Relaxed surfaces of ZrNi (Cmcm)

Miller indices refer to the conventional cell with roughly a = 3.3 Å, b = 9.9 Å, c = 4.1 Å. A slab's termination, or an adsorbate's site, needn't be the most stable one. Unless it was free, the lattice is the bulk crystal's, which may come from another functional.

A (010) slab (6 Ni and 6 Zr atoms), relaxed in r2SCAN:
12
Lattice="3.2656 0 0 0 4.0433 0 0 0 27.7911" pbc="T T F"
Zr 0 3.033 7.55
Ni 1.633 1.011 8.074
Ni 1.633 3.033 9.688
Zr 0 1.011 10.263
Zr 1.633 3.033 12.51
Ni 0 1.011 13.061
Ni 0 3.033 14.73
Zr 1.633 1.011 15.281
Zr 0 3.033 17.528
Ni 1.633 1.011 18.103
Ni 1.633 3.033 19.717
Zr 0 1.011 20.241

A (111) slab (12 Ni and 12 Zr atoms), relaxed in r2SCAN:
24
Lattice="5.2706 0 0 -1.0117 5.098 0 0 0 28.1354" pbc="T T F"
Zr 1.822 3.336 7.666
Ni 1.807 0.711 7.763
Zr 4.442 1.164 8.238
Ni 4.482 3.815 8.331
Ni 0.846 2.505 9.853
Zr 1.85 0.066 10.16
Zr 3.456 3.098 10.616
Ni 4.511 0.671 10.77
Zr 0.813 2.067 12.535
Ni -0.245 4.51 12.479
Zr 2.438 5.012 13.11
Ni 3.458 2.562 13.265
Ni -0.211 1.22 14.871
Zr -0.202 3.868 15.025
Zr 2.435 1.716 15.6
Ni 2.48 4.371 15.656
Ni 4.007 3.111 17.365
Zr 5.062 0.684 17.519
Zr 1.397 3.716 17.976
Ni 2.401 1.277 18.282
Ni 3.025 5.066 19.805
Zr 4.076 2.618 19.898
Ni 1.44 3.071 20.373
Zr 1.426 0.446 20.469
